Crystal record: Zn4ZrSb2As2 (P4/mmm)

Zn4ZrSb2As2 was built from Zn4ZrP2As2 (P4/mmm; itself a randomly generated crystal) by replacing P by Sb.

Method
PBEsol: plane-wave DFT, gave the structure
r2SCAN+SOC: meta-GGA DFT, relaxed for itself
MACE-MPA-0: machine-learned potential, relaxed for itself

Computing times, on virtual CPUs of a shared Intel Xeon (Granite Rapids) server
Method | k-points | One run
PBEsol | 8×8×3 | 89 s on 1 CPU
r2SCAN+SOC | 8×8×3 | 2.2 min on 8 CPUs
MACE-MPA-0 | n/a | under 1 s on 1 CPU
One run is the wall time to compute the 9-atom cell from scratch, at fixed geometry with those k-points, plus any analysis of its bands, orbitals and charges, which differs between methods.

The density of states is a broadened average over interpolated bands, and can be 20% or more from the value at the Fermi level itself.

Structure
The crystal is tetragonal, P4/mmm (No. 123), with a = 3.933 Å, c = 12.665 Å. Its sites are Sb 2h (1/2, 1/2, 0.2723); Zn 4i (0, 1/2, 0.1351); As 1b (0, 0, 1/2), 1a (0, 0, 0); Zr 1d (1/2, 1/2, 1/2).

Properties
Property | Method and value
Formation energy (eV/atom) | PBEsol gives −0.107, r2SCAN+SOC gives −0.200, MACE-MPA-0 gives −0.113
Volume per atom (Å³) | PBEsol gives 21.77, r2SCAN+SOC gives 22.52, MACE-MPA-0 gives 22.85
Bulk modulus (GPa) | PBEsol gives 70, MACE-MPA-0 gives 60
Density of states at E_F (states/eV per atom) | PBEsol gives 0.29, r2SCAN+SOC gives 0.27
Shear modulus (GPa) | PBEsol gives 30, MACE-MPA-0 gives 18
Highest phonon at Γ (cm⁻¹) | PBEsol gives 214, MACE-MPA-0 gives 203

It has no band gap in PBEsol, and the states at the Fermi level are mainly Zr d and Sb p.

Stability
At 0 K, PBEsol finds no imaginary vibration at the zone centre, though MACE-MPA-0 finds a vibration that is very soft or unstable.